Relaxed structures: amorphous SiO2/HfO2 with an oxide layer of 50% In and 50% Mg

Each slab has the added oxide between SiO2 below and HfO2 above. Learned potentials melted, quenched and relaxed it. DFT then relaxed only its middle, for up to 12 steps.

A slab (Hf24In4Mg4O106Si24), relaxed in r2SCAN:
162
Lattice="10.5 0 0 0 10.5 0 0 0 29" pbc="T T F"
O 2.996 5.014 5.257
O 5.246 6.572 5.598
O 5.366 3.873 5.658
Si 4.455 5.193 5.96
O 0.257 4.085 6.221
O 7.318 8.254 6.192
Si 1.819 4.564 6.324
O 7.016 1.911 6.396
O 10.146 8.079 6.546
Si 5.887 7.631 6.682
O 3.101 0.407 6.778
O 2.465 3.141 6.846
Si 5.922 2.995 6.918
O 4.772 8.794 6.935
O 1.563 6.036 6.988
Si 8.675 8.676 7.03
O 8.685 10.321 7.079
Si 8.118 1.306 7.431
Si 0.922 7.451 7.427
O 2.119 8.527 7.364
Si 3.167 1.871 7.526
O 9.255 2.443 7.542
Si 3.418 9.474 7.511
O 4.248 5.209 7.618
O 4.739 2.2 7.674
Si 10.026 3.853 7.675
O 6.521 4.073 8.009
O 9.201 5.213 8.075
O 6.17 6.789 8.056
Si 5.619 5.339 8.528
O 8.483 7.932 8.456
O 7.323 1.287 8.845
O 0.644 3.569 8.829
O 0.328 7.123 8.92
O 2.486 1.594 8.981
Si 9.276 6.598 8.974
O 3.622 9.763 9.114
O 9.306 0.071 9.951
Si 2.807 0.353 9.968
O 5.515 5.375 10.137
Si 7.799 0.687 10.305
Si 0.764 3.312 10.447
O 1.45 10.112 10.444
O 8.739 6.377 10.46
O 6.811 9.971 10.813
O 2.335 3.603 10.88
Si 0.043 0.254 10.986
O 3.645 1.161 11.1
O 0.408 1.854 11.064
O 10.212 4.33 11.18
O 7.91 1.726 11.48
Si 5.908 4.658 11.534
Si 3.486 2.689 11.618
O 4.989 3.319 11.595
Si 8.929 5.222 11.616
O 7.512 4.396 11.657
O 4.812 8.744 12.107
Si 6.22 9.485 12.25
O 10.123 9.968 12.335
In 9.404 8.123 12.601
O 5.564 5.497 12.871
O 9.179 6.12 12.918
O 7.337 8.482 12.955
O 2.432 0.06 13.227
Mg 7.324 1.978 13.239
O 3 2.66 13.169
O 6.073 0.252 13.348
In 3.214 8.725 13.359
O 1.142 7.572 13.586
Si 2.455 1.398 14.046
O 3.622 6.761 13.989
O 0.479 4.204 14.23
In 1.984 5.488 14.305
Si 4.927 5.814 14.318
O 0.947 1.665 14.543
O 8.82 2.491 14.512
Si 10.382 2.839 14.821
Mg 7.334 7.883 14.809
O 6.327 2.343 14.997
O 3.998 4.613 14.966
O 9.394 8.092 14.953
Si 0.522 7.877 15.081
O 4.022 9.37 15.204
Hf 5.471 0.322 15.316
O 6.115 6.351 15.315
O 3.465 1.419 15.392
O 1.079 9.246 15.696
O 6.957 9.615 15.804
O 1.095 6.568 15.948
In 4.549 3.098 16.273
Hf 7.895 2.456 16.52
O 10.224 2.802 16.454
Mg 9.082 9.322 16.547
Hf 2.664 9.844 16.799
O 7.947 4.424 17.085
O 8.924 0.691 17.219
O 6.002 1.728 17.246
O 4.588 10.309 17.448
Hf 6.568 6.009 17.508
O 7.718 7.825 17.518
O 5.181 4.566 17.643
Mg 6.218 9.049 17.58
O 1.698 0.784 17.718
O 5.127 7.461 17.741
O 2.849 3.393 17.803
O 10.172 7.953 17.759
Hf 1.028 2.602 17.947
O 2.399 8.289 18.049
O 0.216 4.612 18.074
Hf 0.994 6.497 18.05
O 7.942 2.604 18.853
Hf 5.391 0.805 19.046
O 7.121 10.294 19.038
Hf 8.951 4.34 19.087
O 2.604 5.953 19.126
Hf 8.873 0.794 19.234
O 7.71 5.925 19.224
Hf 3.956 4.38 19.263
Hf 3.894 7.682 19.27
Hf 8.874 7.766 19.26
O 10.371 2.441 19.626
O 4.879 2.607 19.78
O 5.026 6.014 19.837
O 10.202 6.29 19.758
O 4.774 9.476 19.808
O 9.799 9.568 19.768
O 3.65 0.825 21.42
O 8.901 0.825 21.409
O 3.652 4.304 21.418
O 8.902 4.303 21.41
O 3.664 7.814 21.415
O 8.915 7.814 21.405
O 0.931 0.816 21.615
O 6.179 0.815 21.614
O 0.932 4.309 21.616
O 6.18 4.309 21.614
O 0.942 7.812 21.606
O 6.19 7.813 21.603
Hf 5.063 2.563 21.906
Hf 10.315 2.562 21.899
Hf 5.075 6.062 21.897
Hf 10.328 6.06 21.892
Hf 5.075 9.563 21.898
Hf 10.328 9.562 21.89
Hf 2.405 0.813 23.006
Hf 7.658 0.814 22.998
Hf 2.407 4.309 23.005
Hf 7.658 4.309 22.998
Hf 2.413 7.811 22.999
Hf 7.665 7.812 22.991
O 1.258 2.562 23.429
O 3.701 2.564 23.387
O 6.51 2.563 23.427
O 8.952 2.563 23.378
O 1.268 6.065 23.423
O 3.709 6.061 23.369
O 6.52 6.067 23.419
O 8.96 6.061 23.361
O 1.268 9.559 23.422
O 3.709 9.564 23.371
O 6.521 9.56 23.421
O 8.96 9.565 23.36

A slab (Hf24In4Mg4O106Si24), relaxed in r2SCAN:
162
Lattice="10.5 0 0 0 10.5 0 0 0 29" pbc="T T F"
O 10.183 8.895 5.416
O 0.717 1.18 5.639
O 9.416 6.224 5.687
O 10.373 3.712 5.765
O 7.665 4.291 6.036
O 4.187 0.811 6.134
Si 0.645 10.102 6.111
O 5.076 3.48 6.179
Si 9.2 7.764 6.182
O 7.568 8.087 6.236
O 2.51 2.918 6.316
Si 9.216 4.729 6.341
O 2.205 9.547 6.267
Si 0.905 2.618 6.441
O 4.89 8.663 6.589
Si 3.995 2.358 6.708
O 5.842 6.102 6.746
Si 6.223 4.49 6.784
Si 3.746 9.859 6.807
Si 6.169 7.696 7.044
O 10.27 10.38 7.444
O 9.73 7.758 7.717
O 9.373 4.705 7.971
O 0.59 2.769 8.062
O 4.166 2.169 8.328
O 6.368 3.982 8.312
O 3.679 10.112 8.427
Si 9.988 9.17 8.458
O 6.127 0.39 8.609
O 6.428 7.874 8.668
Si 10.389 3.931 8.983
Si 4.596 0.791 9.09
O 0.977 9.071 9.078
O 8.571 9.499 9.135
Si 7.304 10.373 9.67
Si 6.523 4.559 9.78
O 5.144 5.534 9.897
Si 6.16 6.88 9.921
O 9.435 3.189 10.033
O 0.831 4.81 9.955
O 7.474 5.901 10.003
O 7.938 1.214 10.224
O 0.076 0.786 10.414
Si 0.966 9.898 10.541
O 4.623 1.09 10.653
Si 9.333 1.778 10.758
O 2.458 10.331 10.923
O 6.645 3.515 10.959
O 6.728 9.577 10.968
O 5.468 7.477 11.272
Si 1.274 4.851 11.552
O 2.611 5.641 11.672
O 0.355 9.045 11.733
Si 3.682 0.394 11.763
Mg 4.408 5.639 11.852
O 1.346 3.285 12.116
Si 5.873 8.859 12.14
O 9.128 2.061 12.331
O 0.162 5.607 12.547
O 4.526 9.715 12.456
Si 6.6 3.682 12.598
O 3.261 1.522 12.832
O 5.122 4.196 12.956
O 7.819 4.529 13.157
O 6.606 2.129 13.253
Si 1.925 2.395 13.35
Si 8.129 1.499 13.498
O 6.452 8.309 13.489
In 10.261 9.873 13.479
O 8.269 10.427 13.529
Si 0.313 6.609 13.802
O 0.822 1.311 13.92
O 9.803 7.891 13.946
O 1.824 7.09 14.136
Mg 4.598 2.634 14.325
O 2.583 3.232 14.527
O 8.666 2.149 14.889
In 8.892 4.3 14.881
O 10.219 5.957 15.216
In 5.859 8.284 15.429
O 4.99 6.361 15.464
O 3.852 8.755 15.736
O 0.009 9.848 15.677
O 3.946 1.43 15.843
Hf 2.882 6.946 15.765
Hf 10.482 1.56 15.886
O 4.962 3.82 15.935
O 0.047 3.549 16.072
O 7.371 4.961 16.096
Hf 9.558 7.988 16.079
O 7.739 8.733 16.145
Si 5.762 5.153 16.296
O 2.516 5.101 16.381
Hf 3.076 3.119 16.698
O 1.579 1.319 17.107
In 4.058 10.351 17.147
O 1.488 7.228 17.251
Hf 0.626 5.043 17.547
O 6.014 0.746 17.596
O 9.324 1.083 17.569
O 9.301 6.515 17.556
O 5.849 5.71 17.838
O 5.67 8.693 17.772
O 9.508 9.067 17.889
Hf 7.495 9.938 18.001
Mg 7.849 4.937 18.166
O 1.761 3.667 18.318
O 2.545 9.453 18.303
Hf 0.663 10.278 18.272
O 4.19 2.979 18.383
O 9.622 4.031 18.509
O 7.271 3.228 18.989
Hf 5.686 1.98 19.172
Hf 9.079 2.303 19.247
Hf 5.909 7.232 19.18
Hf 9.355 7.545 19.332
Hf 2.148 7.648 19.269
Mg 2.499 2.241 19.448
O 7.547 8.59 19.439
O 0.627 6.206 19.571
O 3.97 6.779 19.601
O 7.61 0.77 19.681
O 0.504 1.144 19.693
O 7.651 6.149 19.741
O 0.537 8.803 19.74
O 4.054 0.858 19.787
O 2.299 2.128 21.375
O 5.798 2.126 21.375
O 9.305 2.13 21.377
O 2.297 7.378 21.373
O 5.802 7.375 21.371
O 9.309 7.38 21.374
O 5.798 4.848 21.568
O 2.296 4.85 21.572
O 9.299 4.851 21.568
O 2.3 10.101 21.575
O 5.799 10.098 21.569
O 9.301 10.101 21.573
Hf 0.55 0.716 21.861
Hf 4.048 0.714 21.86
Hf 7.548 0.713 21.86
Hf 0.548 5.968 21.857
Hf 4.046 5.963 21.854
Hf 7.547 5.963 21.856
Hf 2.295 3.378 22.96
Hf 5.796 3.377 22.96
Hf 9.299 3.38 22.96
Hf 2.299 8.627 22.96
Hf 5.799 8.624 22.958
Hf 9.302 8.629 22.962
O 0.549 2.086 23.333
O 4.047 2.081 23.333
O 7.544 2.081 23.331
O 0.549 7.334 23.334
O 4.05 7.329 23.327
O 7.55 7.331 23.327
O 0.545 4.528 23.387
O 4.047 4.522 23.381
O 7.547 4.524 23.383
O 0.551 9.776 23.39
O 4.051 9.771 23.385
O 7.547 9.773 23.386

A slab (Hf24In4Mg4O106Si24), relaxed in r2SCAN:
162
Lattice="10.5 0 0 0 10.5 0 0 0 28" pbc="T T F"
O 1.71 0.561 5.001
O 2.025 3.406 5.128
O 8.828 3.955 5.439
O 2.77 6.049 5.391
O 9.518 6.581 5.38
O 4.935 7.755 5.504
O 2.35 8.626 5.508
O 10.242 9.147 5.474
Si 1.447 2 5.722
O 10.325 1.927 5.844
Si 1.227 9.735 5.844
O 7.623 1.511 5.949
Si 3.375 7.465 5.959
Si 2.111 4.739 6.104
O 7.717 8.217 6.055
Si 8.882 2.516 6.216
Si 9.522 5.212 6.223
Si 9.323 7.994 6.163
Si 6.15 8.318 6.475
O 0.576 4.932 6.603
O 5.924 9.937 6.567
Si 6.875 0.625 7.115
O 2.175 1.933 7.179
O 3.033 4.495 7.4
O 1.116 10.161 7.434
O 8.635 5.38 7.591
O 3.365 7.484 7.584
O 9.944 7.774 7.669
O 8.842 2.826 7.814
O 5.944 7.46 7.855
O 8.086 10.448 7.961
O 5.98 1.523 8.108
Si 1.67 0.915 8.331
Si 8.258 4.146 8.566
Si 4.543 7.228 8.674
O 6.67 3.954 8.789
Si 3.443 4.478 8.93
O 2.754 0.047 9.209
O 4.237 3.123 9.159
Si 10.47 8.099 9.171
Si 5.776 2.636 9.282
O 4.367 5.76 9.305
O 0.974 1.908 9.446
O 1.56 8.081 9.447
O 10.062 9.627 9.512
Si 8.62 10.338 9.487
O 2.101 4.385 9.831
O 4.179 8.347 9.794
O 9.006 4.216 9.949
Si 2.738 9.097 9.961
O 9.725 7.143 10.268
O 7.581 9.4 10.286
O 8.939 1.121 10.44
Si 1.524 3.049 10.541
O 5.916 2.072 10.755
O 2.596 2.295 11.466
O 0.333 3.564 11.533
Si 9.271 4.004 11.503
O 2.525 9.449 11.533
Si 9.434 6.899 11.84
Si 7.339 9.28 11.877
Si 8.961 1.253 12.062
Mg 4.521 2.044 12.104
O 8.8 5.425 12.121
O 5.829 8.984 12.112
Mg 1.774 0.67 12.206
O 8.516 2.801 12.307
O 8.429 8.112 12.435
O 7.843 0.182 12.629
O 0.286 6.874 12.707
O 10.344 0.924 12.929
In 4.089 9.281 12.994
O 3.405 0.715 13.366
O 5.637 2.464 13.749
O 5.391 5.287 14.143
O 3.655 7.775 14.244
Si 0.32 6.73 14.352
Mg 8.441 8.362 14.601
Si 5.264 3.788 14.718
O 6.566 8.25 14.749
O 0.731 8.227 14.8
O 1.397 5.664 14.896
O 9.26 6.484 14.857
In 7.19 1.707 15.025
Hf 10.362 1.175 15.206
O 9.027 2.727 15.201
O 3.735 3.498 15.187
Hf 5.37 6.918 15.293
In 3.136 1.453 15.352
O 8.572 10.326 15.409
O 1.234 2.618 15.473
O 6.515 3.614 15.78
Hf 2.517 8.565 15.76
O 4.075 10.034 15.838
O 1.477 10.455 15.836
In 8.469 4.707 16.051
Hf 1.661 4.395 16.414
O 6.797 6.074 16.712
O 3.94 7.29 16.697
O 6.673 1.155 17.023
O 10.343 5.311 17.124
O 9.989 0.987 17.208
O 3.638 1.73 17.38
O 1.483 7.967 17.472
Hf 8.197 10.123 17.51
O 3.176 4.815 17.642
Hf 4.843 10.287 17.708
O 6.523 9.195 17.82
Mg 0.873 9.918 17.818
O 9.594 8.786 17.981
O 8.014 3.762 18.159
O 1.353 3.29 18.273
Hf 10.294 6.901 18.467
O 3.518 9.156 18.539
Hf 6.701 5.496 18.577
Hf 3.237 7.172 18.622
Hf 6.75 2.294 18.737
Hf 3.455 3.087 18.745
Hf 10.371 2.142 18.794
O 5.401 3.793 18.82
O 1.207 0.798 19.221
O 8.404 1.013 19.171
O 8.497 6.225 19.189
O 5.009 6.359 19.231
O 5.104 1.113 19.273
O 1.493 6.249 19.292
O 3.233 2.261 20.871
O 6.733 2.268 20.876
O 10.227 2.265 20.865
O 3.242 7.509 20.866
O 6.748 7.516 20.87
O 10.232 7.511 20.861
O 3.238 4.982 21.067
O 6.737 4.988 21.073
O 10.237 4.982 21.063
O 3.24 10.234 21.058
O 6.738 10.238 21.066
O 10.235 10.237 21.055
Hf 1.486 0.849 21.344
Hf 1.487 6.095 21.348
Hf 4.988 0.852 21.357
Hf 8.486 0.856 21.351
Hf 4.988 6.1 21.356
Hf 8.49 6.104 21.352
Hf 3.24 8.763 22.449
Hf 10.238 8.764 22.445
Hf 3.234 3.511 22.459
Hf 6.735 3.518 22.463
Hf 10.234 3.512 22.455
Hf 6.743 8.766 22.455
O 1.479 2.215 22.82
O 4.981 2.218 22.833
O 8.486 2.223 22.828
O 1.488 7.468 22.815
O 4.993 7.468 22.825
O 8.498 7.472 22.827
O 1.485 4.659 22.883
O 4.982 4.661 22.887
O 8.487 4.666 22.884
O 1.489 9.909 22.87
O 4.988 9.909 22.879
O 8.491 9.916 22.877

A slab (Hf24In4Mg4O106Si24), relaxed in r2SCAN:
162
Lattice="10.5 0 0 0 10.5 0 0 0 29" pbc="T T F"
O 8.546 9.016 5.403
O 9.991 1.163 5.6
O 8.214 6.169 5.633
O 1.482 3.083 6.029
O 9.409 3.753 6.046
O 6.736 4.058 6.229
Si 7.879 7.685 6.167
Si 9.007 10.452 6.155
O 2.165 5.665 6.312
O 6.249 7.796 6.322
O 7.59 0.715 6.372
Si 10.462 2.546 6.389
Si 8.198 4.75 6.476
O 4.088 3.887 6.649
O 3.49 7.952 6.616
Si 2.477 4.132 6.797
O 5.176 10.099 6.838
Si 4.969 8.501 7.06
Si 2.273 7.023 7.21
Si 5.566 3.624 7.278
O 0.841 7.789 7.26
Si 6.334 0.602 7.39
O 9.816 9.944 7.48
O 5.664 2.043 7.59
O 8.616 7.689 7.605
O 10.492 2.224 7.972
Si 10.016 8.405 7.981
O 8.33 4.993 8.093
O 2.137 4.033 8.382
O 4.992 8.235 8.649
O 5.89 4.426 8.676
O 2.608 6.528 8.735
O 6.987 0.029 8.755
Si 7.31 4.896 9.357
O 2.666 8.995 9.422
Si 0.232 1.723 9.479
Si 3.639 7.673 9.511
O 0.753 0.205 9.607
O 9.809 8.058 9.606
Si 2.262 3.844 9.946
O 7.452 6.404 9.99
O 9.334 1.818 10.238
O 1.226 2.664 10.306
Si 8.439 7.617 10.449
Si 6.772 10.351 10.369
O 3.735 3.38 10.469
O 7.719 3.862 10.54
Si 1.861 9.901 10.469
O 1.774 5.159 10.753
O 7.669 9.035 10.757
O 4.09 7.229 10.938
O 5.263 10.183 10.903
O 2.837 0.472 11.177
O 7.184 1.198 11.208
Si 8.223 2.442 11.195
O 1.292 9.001 11.663
O 8.979 7.119 11.941
Si 4.206 0.281 12.001
Si 4.05 3.304 12.065
O 5.245 4.329 12.441
Si 1.769 5.157 12.364
O 4.524 1.808 12.519
O 8.696 2.838 12.694
Mg 3.81 7.684 12.723
In 10.157 8.676 12.676
O 2.718 3.886 12.812
O 0.293 4.91 12.951
In 8.767 5.066 13.105
O 2.173 6.559 13.093
O 4.132 9.751 13.26
Si 5.475 4.982 13.919
O 4.819 6.489 14.034
O 9.614 10.238 13.994
O 7.053 5.103 14.145
Mg 9.207 1.605 14.201
O 0.047 8.047 14.621
In 0.954 6.211 14.875
O 4.732 4.003 15.013
Mg 4.502 0.114 15.107
O 9.574 5.321 15.132
O 3.097 1.677 15.294
O 0.292 2.265 15.362
Si 9.895 9.364 15.408
O 8.147 2.324 15.743
Si 4.187 2.743 15.891
In 4.203 7.138 15.92
O 5.364 9.049 15.962
O 5.439 1.692 16.148
Hf 9.593 3.669 16.136
O 2.514 5.812 16.052
O 8.492 9.105 16.096
O 0.565 10.019 16.351
Hf 1.551 1.879 16.919
O 3.31 3.182 17.242
Hf 6.875 8.842 17.354
Hf 6.948 2.184 17.484
O 0.612 3.83 17.501
O 5.598 6.914 17.475
O 0.475 7.341 17.587
O 3.115 7.774 17.599
O 2.75 0.285 17.662
O 5.779 3.93 17.669
O 8.365 3.943 17.741
O 7.557 0.285 17.825
O 8.068 7.145 17.78
Mg 1.633 5.672 17.919
Hf 1.565 9.042 17.945
Hf 6.891 5.509 18.257
O 0.048 1.534 18.366
O 5.43 1.817 18.949
O 5.364 9.172 18.877
Hf 4.259 3.725 19.137
Hf 9.58 7.324 19.136
Hf 4.109 0.34 19.205
Hf 9.139 0.275 19.195
Hf 4.325 7.346 19.182
Hf 9.751 3.833 19.271
O 0.085 9.235 19.253
O 3.032 5.467 19.352
O 0.199 5.552 19.404
O 8.269 2.129 19.636
O 8.142 8.969 19.636
O 2.981 2.123 19.695
O 8.27 5.454 19.73
O 5.51 5.589 19.652
O 2.876 9.028 19.697
O 4.103 0.287 21.292
O 9.355 0.289 21.301
O 4.102 3.791 21.294
O 9.352 3.792 21.301
O 4.104 7.29 21.293
O 9.355 7.288 21.3
O 1.575 0.294 21.492
O 6.827 0.296 21.492
O 1.574 3.794 21.489
O 6.827 3.796 21.492
O 1.576 7.293 21.491
O 6.828 7.296 21.494
Hf 2.689 2.045 21.777
Hf 7.941 2.045 21.784
Hf 2.69 5.544 21.777
Hf 7.942 5.545 21.786
Hf 2.691 9.044 21.777
Hf 7.943 9.045 21.785
Hf 0.107 0.294 22.884
Hf 5.354 0.293 22.878
Hf 0.107 3.793 22.883
Hf 5.355 3.794 22.878
Hf 0.107 7.293 22.883
Hf 5.355 7.294 22.879
O 4.06 2.042 23.248
O 4.062 5.545 23.249
O 1.253 2.045 23.305
O 6.501 2.044 23.305
O 9.311 2.045 23.257
O 1.255 5.543 23.304
O 6.502 5.544 23.306
O 9.312 5.546 23.259
O 1.254 9.045 23.304
O 4.061 9.042 23.25
O 6.501 9.046 23.305
O 9.313 9.041 23.258

A slab (Hf24In4Mg4O106Si24), relaxed in r2SCAN:
162
Lattice="10.5 0 0 0 10.5 0 0 0 29" pbc="T T F"
O 1.194 2.421 5.429
O 9.444 0.815 5.788
O 1.853 4.984 5.811
O 3.773 2.955 5.854
O 1.628 7.661 5.906
Si 2.246 3.444 6.146
O 3.962 6.274 6.133
O 5.391 8.342 6.062
O 7.312 9.922 6.087
O 5.031 0.62 6.202
O 1.341 10.381 6.207
Si 0.433 1.247 6.25
O 9.752 8.802 6.377
Si 2.404 6.354 6.501
O 6.418 5.698 6.633
Si 0.856 8.887 6.645
Si 8.786 10.09 6.64
Si 5.823 9.786 6.676
Si 4.861 2.137 6.761
O 6.269 3.005 6.773
Si 5.295 6.881 6.776
Si 6.443 4.4 7.625
O 2.088 3.343 7.745
O 0.125 1.775 7.754
O 2.34 6.485 8.13
O 1.108 8.76 8.242
O 4.353 1.982 8.312
O 5.719 9.681 8.305
O 8.699 10.322 8.255
O 5.27 7.155 8.378
O 5.158 4.375 8.621
Si 0.986 2.712 8.734
O 7.704 4.504 8.656
Si 1.553 7.498 9.144
Si 5.941 8.342 9.233
O 0.121 3.906 9.381
Si 4.844 2.989 9.461
O 7.548 8.313 9.507
O 0.406 6.593 9.737
Si 8.485 9.648 9.712
O 1.492 1.762 9.93
O 6.066 2.208 10.14
Si 7.842 4.389 10.284
O 2.49 8.161 10.296
Si 0.035 5.178 10.423
O 9.821 9.208 10.523
O 7.736 0.246 10.649
O 3.687 2.988 10.593
O 8.963 5.42 10.736
O 5.275 8.49 10.698
O 3.362 0.209 10.823
O 8.348 2.915 10.803
Si 2.745 1.708 10.918
O 6.444 4.795 11.047
Si 7.265 1.735 11.113
Si 2.702 9.327 11.37
O 0.848 4.829 11.723
Si 10.287 9.07 12.091
O 1.345 9.703 12.195
Si 5.161 8.225 12.295
O 2.2 1.929 12.434
O 0.111 7.498 12.42
Si 6.122 5.27 12.579
O 5.229 6.635 12.555
O 3.622 8.792 12.633
O 6.964 1.613 12.679
Mg 0.827 3.419 12.883
O 9.366 9.827 13.103
O 7.546 5.494 13.29
O 6.108 9.068 13.258
O 5.232 4.197 13.419
Mg 7.594 10.364 13.412
O 2.384 6.286 13.46
Si 0.901 6.832 13.673
Si 2.76 1.864 14.034
O 9.866 3.132 14.128
O 4.274 1.54 14.231
Mg 2.258 9.444 14.349
Mg 6.091 2.281 14.352
O 2.131 3.327 14.427
In 3.593 4.995 14.41
Hf 8.661 4.67 14.633
O 10.391 5.898 14.567
O 1.698 0.82 14.748
O 1.026 8.028 14.825
O 6.913 0.349 15.242
In 5.513 9.273 15.398
O 7.341 3.452 15.482
In 0.357 2.188 15.662
O 5.909 7.281 15.725
O 3.494 9.53 15.889
O 8.686 8.203 16.131
O 3.583 4.574 16.331
Hf 10.336 7.202 16.344
O 8.664 5.543 16.485
O 9.288 2.011 17.039
In 7.843 0.323 17.138
Hf 7.22 7.151 17.127
O 0.783 5.588 17.438
O 0.794 8.811 17.398
O 1.376 2.347 17.478
Hf 7.62 3.704 17.534
O 6.491 9.158 17.529
O 6.579 1.982 17.639
O 6.379 5.294 17.617
Hf 2.619 9.85 17.685
Hf 2.484 4.336 17.88
O 4.112 0.448 18.489
O 9.177 7.239 18.537
O 3.524 8.465 18.566
O 9.191 0.118 18.765
O 3.333 5.859 18.784
Hf 10.458 2.024 18.913
O 4.021 3.43 18.882
O 9.18 3.808 18.868
Hf 5.297 1.931 19.169
Hf 5.112 5.317 19.197
Hf 10.306 5.582 19.191
Hf 10.315 8.953 19.171
Hf 5.283 9.105 19.168
O 1.198 0.149 19.437
O 6.158 7.226 19.449
O 6.481 3.687 19.641
O 1.116 3.804 19.609
O 6.388 0.231 19.741
O 0.927 7.238 19.743
O 5.197 1.975 21.278
O 10.447 1.976 21.277
O 5.196 5.478 21.277
O 10.446 5.478 21.276
O 5.196 8.976 21.276
O 10.446 8.979 21.275
O 2.475 1.969 21.473
O 7.725 1.971 21.474
O 2.475 5.468 21.472
O 7.725 5.468 21.475
O 2.474 8.969 21.472
O 7.724 8.969 21.472
Hf 1.361 0.219 21.761
Hf 6.611 0.219 21.76
Hf 1.362 3.719 21.761
Hf 6.612 3.721 21.762
Hf 1.362 7.219 21.759
Hf 6.612 7.219 21.761
Hf 3.947 1.968 22.863
Hf 9.198 1.97 22.862
Hf 3.947 5.469 22.862
Hf 9.198 5.469 22.861
Hf 3.948 8.968 22.861
Hf 9.198 8.969 22.861
O 5.243 0.221 23.233
O 10.493 0.224 23.234
O 5.242 3.723 23.234
O 10.493 3.725 23.231
O 5.243 7.224 23.234
O 10.493 7.224 23.232
O 2.803 0.218 23.287
O 8.053 0.219 23.285
O 2.802 3.718 23.287
O 8.052 3.719 23.289
O 2.802 7.218 23.285
O 8.053 7.219 23.286

A slab (Hf24In4Mg4O106Si24), relaxed in r2SCAN:
162
Lattice="10.5 0 0 0 10.5 0 0 0 29" pbc="T T F"
O 4.05 3.231 5.434
O 6.595 4.036 5.507
O 1.349 4.02 5.687
O 7.47 6.649 5.698
O 6.12 1.372 5.844
O 3.249 5.728 5.917
O 5.039 7.69 5.853
Si 5.555 2.891 6.019
O 9.084 4.483 6.106
O 6.96 9.418 6.054
Si 2.902 4.169 6.167
Si 7.578 5.099 6.271
Si 6.583 7.89 6.334
O 8.576 0.774 6.526
Si 0.034 3.964 6.671
Si 3.808 7.034 6.681
Si 7.029 0.372 6.78
O 2.605 8.134 6.791
O 0.534 10.145 7.023
O 0.008 2.388 7.059
Si 9.966 0.881 7.336
O 5.448 2.96 7.626
Si 1.488 8.949 7.677
O 2.979 3.756 7.758
O 6.995 5.216 7.807
O 0.316 5.029 7.863
O 6.71 7.757 7.958
O 4.504 6.445 8.055
O 0.514 7.755 8.233
O 6.599 0.377 8.405
Si 6.077 6.374 8.525
Si 4.164 3.02 8.582
O 2.411 9.719 8.763
O 9.461 0.794 8.865
Si 0.559 6.25 8.874
O 3.743 1.508 8.991
Si 2.869 0.4 9.742
O 1.901 6.313 9.768
Si 5.792 0.087 9.867
O 4.94 3.618 9.935
O 9.832 5.731 9.97
O 7.74 3.778 10.118
O 6.093 6.427 10.122
O 1.456 1.052 10.216
Si 10.33 1.352 10.199
O 10.189 2.994 10.278
O 6.209 9.072 10.264
O 4.21 10.36 10.499
O 6.362 1.428 10.596
Si 6.359 3.044 10.623
Si 9.241 4.286 10.587
Si 5.524 7.751 10.932
O 3.904 7.58 11.034
Si 2.531 6.679 11.26
O 9.731 0.621 11.469
O 2.832 5.284 11.967
O 6.234 3.466 12.181
O 9.178 4.682 12.196
O 1.431 7.471 12.182
O 6.243 7.667 12.342
O 9.272 8.659 12.351
O 3.534 2.229 12.653
In 4.277 4.161 12.689
In 9.767 6.747 12.72
Si 9.476 10.187 12.786
In 7.517 4.232 13.631
O 8.396 0.406 13.666
O 5.587 5.468 13.731
Si 6.418 6.884 13.716
O 0.455 10.188 13.686
O 7.949 6.306 13.889
Mg 1.471 8.343 14.02
Si 3.558 1.896 14.209
O 0.192 6.84 14.617
O 4.692 0.819 14.677
O 2.116 1.469 14.798
O 5.93 7.912 14.832
O 4.039 3.335 14.901
Si 0.844 0.515 15.086
O 7.134 3.032 15.286
Mg 8.117 1.127 15.361
O 2.811 7.147 15.353
O 10.181 1.48 15.696
O 1.321 9.708 15.955
Si 5.229 0.253 16.099
O 6.784 10.301 16.083
Hf 1.198 6.34 16.184
Hf 4.654 7.444 16.226
Hf 5.387 3.625 16.375
O 5.728 5.624 16.454
O 4.269 9.507 16.517
Mg 10.356 3.145 16.758
O 1.344 4.47 16.826
O 5.287 1.536 17.194
O 8.964 4.575 17.472
O 0.842 7.519 17.7
O 6.103 7.753 17.746
O 3.888 3.985 17.809
O 8.629 7.566 17.817
Hf 2.193 9.32 17.814
O 8.477 0.785 17.894
In 7.421 9.405 17.928
O 2.713 0.677 18.04
Hf 7.214 5.955 17.975
O 3.478 7.595 17.989
O 6.561 3.923 18.165
Mg 7.038 2.031 18.566
O 0.323 2.696 18.738
Hf 2.043 4.131 18.818
O 0.499 9.594 19.036
Hf 9.979 7.61 19.244
O 5.677 9.806 19.193
Hf 4.216 0.82 19.342
Hf 9.785 0.69 19.394
Hf 9.451 4.194 19.378
O 0.494 5.476 19.391
Hf 4.787 7.933 19.428
O 5.783 6.044 19.498
Hf 4.93 4.168 19.554
O 5.576 2.248 19.794
O 8.408 5.93 19.813
O 8.602 9.409 19.828
O 8.484 2.389 19.913
O 3.021 2.615 19.899
O 3.162 5.471 19.858
O 3.236 9.372 19.858
O 4.358 0.647 21.518
O 9.607 0.648 21.511
O 4.355 4.144 21.519
O 9.605 4.145 21.513
O 4.353 7.642 21.512
O 9.602 7.643 21.507
O 1.828 0.647 21.712
O 7.075 0.643 21.709
O 1.825 4.144 21.712
O 7.074 4.142 21.711
O 1.822 7.645 21.701
O 7.073 7.643 21.701
Hf 2.942 2.396 22.003
Hf 8.191 2.393 21.996
Hf 2.939 5.896 21.996
Hf 8.189 5.894 21.99
Hf 2.939 9.393 21.994
Hf 8.189 9.393 21.988
Hf 0.352 0.643 23.099
Hf 5.603 0.641 23.103
Hf 0.35 4.144 23.101
Hf 5.603 4.143 23.104
Hf 0.35 7.644 23.093
Hf 5.602 7.641 23.096
O 1.496 2.395 23.526
O 4.305 2.397 23.482
O 6.748 2.391 23.522
O 9.553 2.396 23.473
O 1.495 5.897 23.52
O 4.303 5.897 23.474
O 6.747 5.895 23.518
O 9.552 5.899 23.469
O 1.497 9.391 23.518
O 4.305 9.392 23.468
O 6.748 9.389 23.518
O 9.554 9.395 23.464
